Relaxed structures: P21/c HfO2(11-1) on Pm-3m CsPbF3(100)

2 cells of HfO2(11-1) on 4 of CsPbF3(100), with [101] along [011]; the film is strained by +4.7% and +1.0% in the plane and −1.7% along its normal. The learned potential PET-MAD placed the film on the substrate, for up to three pairs of terminations. DFT then relaxed up to 6 Å on each side of the interface, with the rest of the substrate held and the rest of the film rigid, and the same atoms of each slab alone.

The interface (16 Cs, 48 F, 48 Hf, 96 O and 16 Pb atoms), relaxed in r2SCAN+rVV10:
224
Lattice="4.8015 4.8015 0 -9.603 9.603 0 0 0 50.4" pbc="T T F"
F 2.376 2.401 7.095
F -2.426 7.202 7.095
F 2.376 7.202 7.095
F -2.426 12.004 7.095
Cs -4.78 4.804 7.259
Cs 0.022 4.804 7.259
Cs -9.581 9.606 7.259
Cs -4.78 9.606 7.259
F 0.057 2.371 9.281
F -2.455 4.824 9.286
F 2.346 4.824 9.286
F -4.745 7.172 9.281
F 0.057 7.172 9.281
F -7.257 9.626 9.286
F -2.455 9.626 9.286
F -4.745 11.974 9.281
Pb -2.368 2.416 9.394
Pb -7.169 7.218 9.394
Pb -2.368 7.218 9.394
Pb -7.169 12.019 9.394
Cs 0 0 11.935
F -2.401 2.401 11.935
F 2.401 2.401 11.935
Cs -4.801 4.801 11.935
Cs 0 4.801 11.935
F -7.202 7.202 11.935
F -2.401 7.202 11.935
Cs -4.801 9.603 11.935
Pb -2.401 2.401 14.336
F 0 2.401 14.336
Pb 2.401 2.401 14.336
F -2.401 4.801 14.336
F 2.401 4.801 14.336
Pb -7.202 7.202 14.336
F -4.801 7.202 14.336
Pb -2.401 7.202 14.336
F 0 7.202 14.336
F -7.202 9.603 14.336
F -2.401 9.603 14.336
F -4.801 12.004 14.336
Cs 0 0 16.737
F -2.401 2.401 16.737
F 2.401 2.401 16.737
Cs -4.801 4.801 16.737
Cs 0 4.801 16.737
F -7.202 7.202 16.737
F -2.401 7.202 16.737
Cs -4.801 9.603 16.737
Pb -2.401 2.401 19.137
F 0 2.401 19.137
Pb 2.401 2.401 19.137
F -2.401 4.801 19.137
F 2.401 4.801 19.137
Pb -7.202 7.202 19.137
F -4.801 7.202 19.137
Pb -2.401 7.202 19.137
F 0 7.202 19.137
F -7.202 9.603 19.137
F -2.401 9.603 19.137
F -4.801 12.004 19.137
Cs -9.431 9.646 21.255
Cs -4.722 9.799 21.259
Cs -0.222 4.678 21.433
Cs -0.08 9.338 21.468
F -7.251 11.509 21.52
F -2.559 2.733 21.603
F -1.929 7.101 21.558
F -2.853 11.999 21.567
F 2.393 4.778 22.498
F -4.554 7.24 22.484
Pb -6.589 7.686 23.765
Pb -6.715 12.334 23.791
Pb 2.298 6.589 23.923
Pb -2.792 6.814 23.902
F 0.587 3.12 24.2
F -1.785 10.211 24.207
F -0.01 7.026 24.333
F -7.574 9.889 24.313
F -4.632 11.047 24.6
F -2.61 4.402 24.67
O 2.467 4.612 25.348
O -4.72 6.953 25.322
O -2.106 8.264 25.895
O -2.821 12.323 25.995
O 0.312 1.289 26.077
O -0.47 4.983 26.179
O -6.836 11.635 26.247
Hf 0.901 3.353 26.289
Hf -1.312 10.35 26.257
O 1.722 6.957 26.532
Hf -0.438 7.063 26.505
O 0.256 9.114 26.522
Hf -7.657 9.609 26.459
O -5.514 9.388 26.631
Hf -4.737 11.386 26.63
Hf -2.419 4.185 26.756
Hf -3.952 8.033 26.938
Hf 3.346 5.571 26.975
O -4.833 13.425 27.248
O -2.477 6.202 27.304
O -3.157 10.086 27.374
O -0.877 2.891 27.494
O 1.827 4.288 27.831
O -5.392 6.715 27.788
O -0.513 7.395 28.487
O -7.737 9.889 28.462
O -5.131 11.329 28.836
O -2.771 4.118 28.897
O -3.571 8.016 29.038
O 3.674 5.562 29.073
Hf -4.43 13.392 29.337
Hf -2.035 6.165 29.366
O -2.79 12.099 29.539
Hf -1.086 2.834 29.617
O -0.405 4.873 29.565
Hf -3.495 10.077 29.591
Hf 1.676 4.667 29.803
Hf -5.52 7.092 29.772
O -1.412 9.849 29.834
O 0.987 2.64 29.883
Hf 0.223 8.559 30.028
Hf -6.953 10.956 30.024
O 1.72 6.752 30.347
O -5.497 9.179 30.344
O 3.356 3.403 30.484
O -3.863 5.829 30.488
O -1.239 7.267 30.895
O -8.441 9.668 30.895
O -1.244 3.232 31.578
O -3.645 10.434 31.578
O 1.369 4.679 31.981
O -5.834 7.08 31.981
O 0.591 8.548 32.128
O -6.611 10.948 32.128
Hf 2.075 6.746 32.437
Hf -5.127 9.147 32.437
O 3.724 5.449 32.606
O -3.478 7.85 32.606
Hf 3.027 3.425 32.688
Hf -4.176 5.825 32.688
Hf -1.4 7.645 32.869
Hf -8.602 10.046 32.869
O -2.097 5.622 32.952
O -4.497 12.824 32.952
Hf -0.449 4.326 33.119
Hf -2.849 11.528 33.119
O 1.032 2.525 33.427
O -1.369 9.727 33.427
O 0.259 6.393 33.578
O -6.943 8.794 33.578
O -1.931 3.037 33.979
O -4.332 10.239 33.979
O 2.865 3.803 34.662
O -4.337 6.204 34.662
O -1.725 7.651 35.065
O -8.927 10.052 35.065
O -0.101 4.317 35.212
O -2.502 11.52 35.212
Hf 1.383 2.516 35.52
Hf -1.018 9.718 35.52
O 0.631 8.421 35.69
O -6.571 10.822 35.69
Hf -0.066 6.397 35.772
Hf -7.269 8.797 35.772
Hf -2.092 3.415 35.953
O 2.012 6.193 36.036
O -5.19 8.594 36.036
Hf -4.493 10.617 35.953
Hf 3.66 4.897 36.202
Hf -3.542 7.298 36.202
O -2.061 5.497 36.511
O -4.462 12.699 36.511
O -0.433 2.163 36.661
O -2.834 9.365 36.661
O 2.178 3.608 37.062
O -5.024 6.009 37.062
O -0.228 6.775 37.746
O -7.431 9.175 37.746
O -2.417 3.421 38.148
O -4.818 10.623 38.148
O 4.032 4.869 38.291
O -3.17 7.27 38.291
Hf -1.704 5.49 38.597
Hf -4.105 12.692 38.597
O -0.068 4.204 38.777
O -2.469 11.406 38.777
Hf -0.742 2.142 38.851
Hf -3.143 9.344 38.851
O 1.337 1.956 39.108
Hf 1.999 4.017 39.062
Hf -5.203 6.417 39.062
O -1.063 9.159 39.108
Hf 0.599 7.846 39.283
Hf -6.603 10.246 39.283
O 2.095 6.062 39.608
O -5.107 8.462 39.608
O -3.513 5.125 39.781
O -5.914 12.327 39.781
O -0.953 6.618 40.179
O -8.155 9.018 40.179
O -0.879 2.557 40.818
O -3.279 9.759 40.818
O 1.744 3.97 41.213
O -5.458 6.371 41.213
O 1.026 7.808 41.326
O -6.177 10.209 41.326
Hf -3.884 5.086 41.842
Hf 2.438 6.072 41.849
Hf -4.764 8.473 41.849
Hf -6.285 12.288 41.842
Hf -0.978 6.955 42.124
Hf -8.18 9.356 42.124
O 4.041 4.68 42.155
O -3.162 7.081 42.155
O -1.829 4.936 42.311
O -4.23 12.139 42.311
Hf -0.227 3.596 42.366
Hf -2.627 10.798 42.366
O 1.599 1.81 42.692
O -0.801 9.012 42.692
O 0.554 5.664 42.762
O -6.648 8.064 42.762
O -1.451 2.367 43.268
O -3.852 9.569 43.268

The strained slab of P21/c HfO2(11-1) alone (48 Hf and 96 O atoms), relaxed in r2SCAN+rVV10:
144
Lattice="4.8015 4.8015 0 -9.603 9.603 0 0 0 32" pbc="T T F"
O 2.365 4.478 7.066
O -4.837 6.879 7.066
O 0.368 1.174 7.565
O -2.033 8.377 7.565
O -0.644 4.998 7.658
O -3.044 12.199 7.658
Hf 1.12 3.256 7.961
O 0.356 9.093 8.011
Hf -1.282 10.459 7.961
O -6.846 11.494 8.012
O 1.688 6.948 8.209
Hf -0.487 7.094 8.203
O -5.514 9.349 8.209
Hf -7.689 9.494 8.203
Hf -2.397 4.145 8.489
Hf 3.292 5.545 8.479
Hf -3.91 7.946 8.479
Hf -4.797 11.346 8.489
O -2.483 6.226 8.993
O -4.883 13.427 8.993
O -0.814 2.854 9.125
O -3.215 10.056 9.126
O 1.833 4.239 9.518
O -5.37 6.639 9.518
O -0.526 7.433 10.147
O -7.728 9.834 10.147
O -2.754 4.113 10.545
O -5.155 11.315 10.545
O 3.636 5.563 10.728
O -3.566 7.964 10.729
Hf -2.067 6.189 11.043
Hf -4.467 13.391 11.043
O -0.399 4.881 11.207
O -2.8 12.084 11.207
Hf -1.062 2.808 11.262
Hf -3.463 10.01 11.262
Hf 1.671 4.691 11.476
Hf -5.531 7.091 11.476
O 0.991 2.627 11.561
O -1.409 9.829 11.562
Hf 0.235 8.548 11.725
Hf -6.967 10.949 11.726
O 1.701 6.767 12.026
O -5.502 9.167 12.026
O 3.346 3.397 12.174
O -3.857 5.797 12.174
O -1.238 7.263 12.575
O -8.44 9.664 12.575
O -1.243 3.227 13.258
O -3.644 10.43 13.258
O 1.369 4.675 13.66
O -5.833 7.076 13.66
O 0.592 8.543 13.808
O -6.61 10.944 13.808
Hf 2.076 6.742 14.116
Hf -5.126 9.143 14.116
O 3.725 5.445 14.286
O -3.477 7.846 14.286
Hf 3.027 3.421 14.368
Hf -4.175 5.821 14.368
Hf -1.399 7.641 14.549
Hf -8.601 10.042 14.549
O -2.096 5.618 14.632
O -4.497 12.82 14.632
Hf -0.448 4.322 14.799
Hf -2.849 11.524 14.799
O 1.033 2.521 15.107
O -1.368 9.723 15.107
O 0.26 6.389 15.257
O -6.942 8.79 15.257
O -1.93 3.032 15.658
O -4.331 10.235 15.658
O 2.866 3.799 16.342
O -4.337 6.199 16.342
O -1.724 7.647 16.744
O -8.926 10.047 16.744
O -0.1 4.313 16.892
O -2.501 11.515 16.892
Hf 1.383 2.512 17.2
Hf -1.017 9.714 17.2
O 0.632 8.417 17.37
O -6.57 10.817 17.37
Hf -0.066 6.392 17.452
Hf -7.268 8.793 17.452
Hf -2.091 3.411 17.633
Hf -4.492 10.613 17.633
O 2.013 6.189 17.716
O -5.189 8.59 17.716
Hf 3.661 4.893 17.882
Hf -3.541 7.294 17.882
O -2.061 5.493 18.191
O -4.461 12.695 18.191
O -0.432 2.159 18.341
O -2.833 9.361 18.341
O 2.179 3.604 18.742
O -5.024 6.004 18.742
O -0.228 6.771 19.426
O -7.43 9.171 19.426
O -2.416 3.416 19.828
O -4.817 10.619 19.828
O 4.033 4.865 19.97
O -3.169 7.265 19.97
Hf -1.703 5.486 20.277
Hf -4.104 12.688 20.277
Hf -0.741 2.138 20.531
O -0.067 4.199 20.456
Hf -3.142 9.34 20.531
O -2.468 11.402 20.456
Hf 2 4.012 20.742
Hf -5.202 6.413 20.742
O 1.338 1.952 20.788
O -1.063 9.154 20.788
Hf 0.6 7.841 20.963
Hf -6.602 10.242 20.963
O 2.096 6.057 21.287
O -5.106 8.458 21.287
O -3.513 5.12 21.46
O -5.913 12.322 21.46
O -0.952 6.613 21.858
O -8.155 9.014 21.858
O -0.878 2.553 22.498
O -3.279 9.755 22.498
O 1.745 3.966 22.893
O -5.457 6.366 22.893
O 1.026 7.804 23.006
O -6.176 10.205 23.006
Hf -3.883 5.082 23.522
Hf 2.439 6.068 23.529
Hf -4.763 8.469 23.529
Hf -6.284 12.284 23.522
O 4.042 4.676 23.834
Hf -0.977 6.951 23.804
O -3.161 7.076 23.834
Hf -8.18 9.352 23.804
Hf -0.226 3.592 24.046
O -1.828 4.932 23.991
Hf -2.626 10.794 24.046
O -4.229 12.134 23.991
O 1.6 1.806 24.372
O 0.555 5.659 24.441
O -6.647 8.06 24.441
O -0.801 9.008 24.372
O -1.45 2.363 24.948
O -3.851 9.565 24.948

The interface (16 Cs, 48 F, 48 Hf, 96 O and 16 Pb atoms), relaxed in r2SCAN+rVV10:
224
Lattice="4.8015 4.8015 0 -9.603 9.603 0 0 0 50.4" pbc="T T F"
Pb 2.391 2.399 7.118
Pb -2.411 7.2 7.118
Pb 2.391 7.2 7.118
Pb -2.411 12.002 7.118
F -0.001 2.4 7.528
F -2.412 4.804 7.527
F 2.389 4.804 7.527
F -4.802 7.201 7.528
F -0.001 7.201 7.528
F -7.214 9.605 7.527
F -2.412 9.605 7.527
F -4.802 12.003 7.528
F 2.397 2.399 9.326
F -2.404 7.201 9.326
F 2.397 7.201 9.326
F -2.404 12.002 9.326
Cs -0.006 4.801 9.466
Cs 4.796 4.801 9.466
Cs -4.807 9.602 9.466
Cs -0.006 9.602 9.466
Pb -2.401 2.401 11.816
F 0 2.401 11.816
Pb 2.401 2.401 11.816
F -2.401 4.801 11.816
F 2.401 4.801 11.816
Pb -7.202 7.202 11.816
F -4.801 7.202 11.816
Pb -2.401 7.202 11.816
F 0 7.202 11.816
F -7.202 9.603 11.816
F -2.401 9.603 11.816
F -4.801 12.004 11.816
Cs 0 0 14.217
F -2.401 2.401 14.217
F 2.401 2.401 14.217
Cs -4.801 4.801 14.217
Cs 0 4.801 14.217
F -7.202 7.202 14.217
F -2.401 7.202 14.217
Cs -4.801 9.603 14.217
Pb -2.401 2.401 16.618
F 0 2.401 16.618
Pb 2.401 2.401 16.618
F -2.401 4.801 16.618
F 2.401 4.801 16.618
Pb -7.202 7.202 16.618
F -4.801 7.202 16.618
Pb -2.401 7.202 16.618
F 0 7.202 16.618
F -7.202 9.603 16.618
F -2.401 9.603 16.618
F -4.801 12.004 16.618
Cs 0 0 19.019
F -2.401 2.401 19.019
F 2.401 2.401 19.019
Cs -4.801 4.801 19.019
Cs 0 4.801 19.019
F -7.202 7.202 19.019
F -2.401 7.202 19.019
Cs -4.801 9.603 19.019
F -0.043 2.365 20.936
F -4.903 7.336 20.941
F -7.211 9.591 20.88
F -2.333 9.622 20.926
F -2.382 4.647 21.007
F 2.378 4.739 20.961
F 0.003 7.218 21.001
F -4.864 12.012 20.971
Pb 2.387 7.132 21.276
Pb -7.171 7.264 21.269
Pb -7.242 11.95 21.326
Pb -2.37 7.279 21.359
Cs -4.78 5.1 23.181
Cs -4.485 9.801 23.346
Cs -4.776 14.145 23.42
Cs -0.525 4.716 23.452
F -2.03 7.963 23.535
F -7.167 10.787 24.048
F -5.76 7.441 24.245
F -0.74 2.162 24.609
O -2.912 4.729 25.343
O -5.161 12.076 25.342
O -0.127 6.282 25.814
O -1.106 9.992 25.945
O 1.437 3.022 26.012
O -7.358 8.812 25.973
Hf -6.683 10.925 26.112
O -4.884 9.432 26.196
Hf -5.792 7.459 26.357
Hf 0.58 8.356 26.367
O 3.593 4.899 26.49
O -3.59 7.244 26.506
Hf 1.476 5.05 26.614
O 2.173 7.052 26.572
Hf -0.49 2.118 26.662
Hf -2.019 5.887 26.837
Hf -2.892 9.243 26.798
Hf -4.372 13.117 26.881
O -2.925 11.348 27.243
O -0.554 4.158 27.277
O -8.563 10.471 27.404
O -1.29 7.917 27.453
O -3.492 4.65 27.826
O -5.898 11.833 27.774
O -5.801 7.783 28.415
O 1.384 5.311 28.527
O -3.231 9.238 28.837
O -0.866 2.057 28.871
O -1.658 5.879 29.029
O -4.032 13.113 29.022
Hf -2.513 11.336 29.313
Hf -0.165 4.084 29.362
O 1.503 2.806 29.54
O -0.891 10.002 29.521
Hf -1.556 7.936 29.591
Hf -8.786 10.381 29.56
Hf -3.621 5.024 29.804
O 0.504 7.758 29.843
O -6.709 10.169 29.843
Hf -6.016 12.203 29.751
Hf 2.16 6.479 30.041
Hf -5.08 8.883 29.999
O 3.62 4.687 30.326
O -3.58 7.09 30.333
O -4.341 10.933 30.45
O -1.961 3.741 30.499
O 0.669 5.189 30.88
O -6.534 7.59 30.88
O 0.663 1.154 31.564
O -1.738 8.356 31.564
O -3.927 5.002 31.966
O -6.327 12.204 31.966
O 2.499 6.47 32.113
O -4.704 8.871 32.113
Hf 3.982 4.668 32.422
Hf -3.22 7.069 32.422
O -1.571 5.772 32.591
O -3.972 12.974 32.591
Hf -2.268 3.748 32.673
Hf -4.669 10.95 32.673
O -0.19 3.544 32.937
Hf 0.507 5.567 32.854
Hf -6.695 7.968 32.854
O -2.59 10.747 32.937
Hf 1.459 2.248 33.104
Hf -0.942 9.45 33.104
O 0.538 7.65 33.412
O -6.664 10.05 33.412
O 2.167 4.315 33.563
O -5.036 6.716 33.563
O -0.024 0.959 33.964
O -2.425 8.161 33.964
O -2.43 4.126 34.647
O -4.831 11.328 34.647
O 0.183 5.573 35.05
O -7.02 7.974 35.05
O 1.806 2.24 35.197
O -0.595 9.442 35.197
Hf 0.889 7.641 35.506
Hf -6.313 10.041 35.506
O 2.538 6.343 35.675
O -4.664 8.744 35.675
Hf 1.841 4.319 35.757
Hf -5.362 6.72 35.757
Hf -0.185 1.337 35.938
Hf -2.586 8.539 35.938
O 3.919 4.116 36.021
O -3.283 6.516 36.021
Hf -1.635 5.22 36.188
Hf -4.035 12.422 36.188
O -0.154 3.42 36.496
O -2.555 10.622 36.496
O -0.927 7.287 36.647
O -8.129 9.688 36.647
O -3.117 3.931 37.048
O -5.518 11.133 37.048
O 1.679 4.697 37.731
O -5.523 7.098 37.731
O -0.51 1.343 38.133
O -2.911 8.545 38.133
O -1.263 5.192 38.276
O -3.664 12.394 38.276
Hf 0.203 3.412 38.582
Hf -2.197 10.614 38.582
O 1.839 2.126 38.762
Hf -1.235 7.266 38.836
O -0.561 9.328 38.762
Hf -8.438 9.667 38.836
Hf -3.296 4.34 39.048
Hf -5.697 11.542 39.048
O 0.844 7.081 39.094
O -6.358 9.482 39.094
Hf 2.506 5.768 39.268
Hf -4.696 8.169 39.268
O -3.2 6.385 39.593
O -5.601 13.587 39.593
O -1.606 3.047 39.766
O -4.007 10.249 39.766
O 0.954 4.54 40.164
O -6.248 6.941 40.164
O -1.372 7.681 40.803
O -8.574 10.082 40.803
O -3.551 4.293 41.198
O -5.951 11.495 41.198
O 2.933 5.73 41.311
O -4.269 8.131 41.311
Hf -1.977 3.008 41.827
Hf -2.857 6.395 41.834
Hf -4.378 10.21 41.827
Hf -5.258 13.598 41.834
Hf 0.929 4.878 42.109
O -1.254 5.003 42.14
Hf -6.273 7.279 42.109
O -3.655 12.205 42.14
O 0.078 2.859 42.297
O -2.322 10.061 42.297
Hf -0.72 8.72 42.352
Hf -7.922 11.121 42.352
O 2.461 3.586 42.747
O -4.741 5.987 42.747
O 1.106 6.935 42.677
O -6.096 9.335 42.677
O -1.944 7.492 43.253
O -9.146 9.892 43.253
